Relaxed crystal structures

Cr2GeO6 (P42/mnm), relaxed in r2SCAN+U:
{"group": "P4_2/mnm", "cell": {"a": 4.404, "c": 8.751}, "sites": [["Ge", "2a", 0, 0, 0], ["Cr", "4e", 0, 0, 0.3335], ["O", "4f", 0.3014, 0.3014, 0], ["O", "8j", 0.3036, 0.3036, 0.335]]}
